Relaxed structures: Ima2 Ca2Ga2O5(010) on Pna21 ZnSiN2(010)

1 cell of Ca2Ga2O5(010) on 3 of ZnSiN2(010), with [001] along [100]; the film is strained by +3.3% and −2.2% in the plane and −0.8% along its normal. The learned potential PET-MAD placed the film on the substrate, for up to three pairs of terminations. DFT then relaxed up to 6 Å on each side of the interface, with the rest of the substrate held and the rest of the film rigid, and the same atoms of each slab alone.

The strained slab of Ima2 Ca2Ga2O5(010) alone (28 Ca, 28 Ga and 70 O atoms), relaxed in r2SCAN+rVV10:
126
Lattice="0 5.2289 0 -15.0559 0 0 0 0 32" pbc="T T F"
O -4.43 2.137 6.609
O -11.833 5.201 6.676
O -8.192 0.493 7.065
O -14.014 3.554 7.382
O -2.228 3.856 7.418
Ca -2.777 0.915 7.485
Ca -13.577 0.985 7.562
Ga -8.282 4.037 7.588
Ca -10.219 1.11 7.746
Ca -6.171 1.17 7.747
Ga -4.098 3.446 7.775
Ga -12.067 3.802 7.801
O -9.925 3.428 8.014
Ga -0.612 3.338 8.094
O -6.78 3.313 8.156
O -0.71 1.446 8.338
O -4.396 5.031 8.707
O -12.106 2.199 8.869
O -4.161 2.424 9.34
O -12.262 4.795 9.371
O -0.625 4.055 9.832
Ga -0.662 0.707 10.079
O -9.805 0.827 10.085
O -6.521 0.864 10.13
Ca -6.054 3.627 10.28
Ca -10.338 3.673 10.34
Ga -11.912 0.997 10.467
Ga -4.46 0.978 10.464
Ca -13.615 3.49 10.648
Ca -2.733 3.577 10.686
O -2.315 0.943 10.821
O -14.118 1.144 10.837
Ga -8.175 1.238 10.837
O -8.197 3.111 11.134
O -4.562 4.819 11.739
O -11.728 2.369 11.752
O -4.614 2.211 11.951
O -11.761 5.002 11.969
O -8.186 0.503 12.577
O -14.07 3.474 12.873
O -2.288 3.492 12.867
Ga -8.18 3.856 12.866
Ca -13.569 1.032 13.101
Ca -2.796 1.049 13.102
Ga -11.949 3.61 13.237
Ga -4.418 3.611 13.236
Ca -10.324 1.05 13.37
Ca -6.042 1.035 13.37
O -9.816 3.49 13.604
O -6.543 3.472 13.598
Ga -0.652 3.856 13.606
O -0.657 0.503 13.895
O -12.146 2.316 14.637
O -4.227 2.308 14.63
O -12.146 4.932 14.597
O -4.23 4.924 14.604
O -0.658 3.118 15.34
O -9.816 0.877 15.63
O -6.543 0.86 15.636
Ga -0.652 1.242 15.629
Ca -6.041 3.647 15.864
Ca -10.324 3.663 15.865
Ga -11.946 0.996 15.999
Ga -4.421 0.996 16
Ca -13.57 3.649 16.134
Ca -2.796 3.664 16.133
O -14.071 0.857 16.362
O -2.288 0.875 16.367
Ga -8.18 1.241 16.369
O -8.185 3.117 16.658
O -11.758 2.309 17.367
O -4.618 2.317 17.36
O -11.755 4.923 17.393
O -4.618 4.931 17.4
O -8.186 0.503 18.104
O -14.07 3.474 18.399
O -2.288 3.492 18.393
Ga -8.18 3.856 18.392
Ca -13.569 1.032 18.627
Ca -2.796 1.049 18.628
Ga -11.949 3.61 18.763
Ga -4.418 3.611 18.762
Ca -10.324 1.05 18.896
Ca -6.042 1.035 18.897
O -9.816 3.49 19.13
O -6.543 3.472 19.125
Ga -0.652 3.856 19.132
O -0.657 0.503 19.421
O -12.146 4.932 20.123
O -4.23 4.924 20.13
O -12.146 2.316 20.163
O -4.227 2.308 20.157
O -0.675 3.114 20.867
O -6.571 0.978 21.124
O -9.808 0.776 21.168
Ga -0.654 1.24 21.167
Ca -6.09 3.605 21.348
Ca -10.293 3.672 21.329
Ga -12.01 0.982 21.536
Ga -4.43 1.016 21.528
Ca -13.588 3.632 21.721
Ca -2.839 3.657 21.69
O -2.277 0.838 21.924
O -14.042 0.868 21.871
Ga -8.199 1.253 21.901
O -8.22 3.133 22.186
O -11.589 2.352 22.705
O -4.757 4.864 22.695
O -4.583 2.278 23.045
O -11.912 4.97 23.241
O -8.137 0.545 23.65
O -14.35 3.295 23.822
Ga -8.128 3.884 23.913
O -2.434 3.426 24.031
Ga -11.637 3.416 24.247
Ga -4.583 3.837 24.23
Ca -2.718 1.106 24.251
Ca -13.722 1.155 24.256
Ca -6.046 1.107 24.421
Ga -0.782 4.024 24.433
Ca -10.311 0.937 24.475
O -6.516 3.398 24.619
O -9.786 3.736 24.667
O -0.684 0.486 24.944
O -4.36 0.01 25.359
O -12.007 2.096 25.4
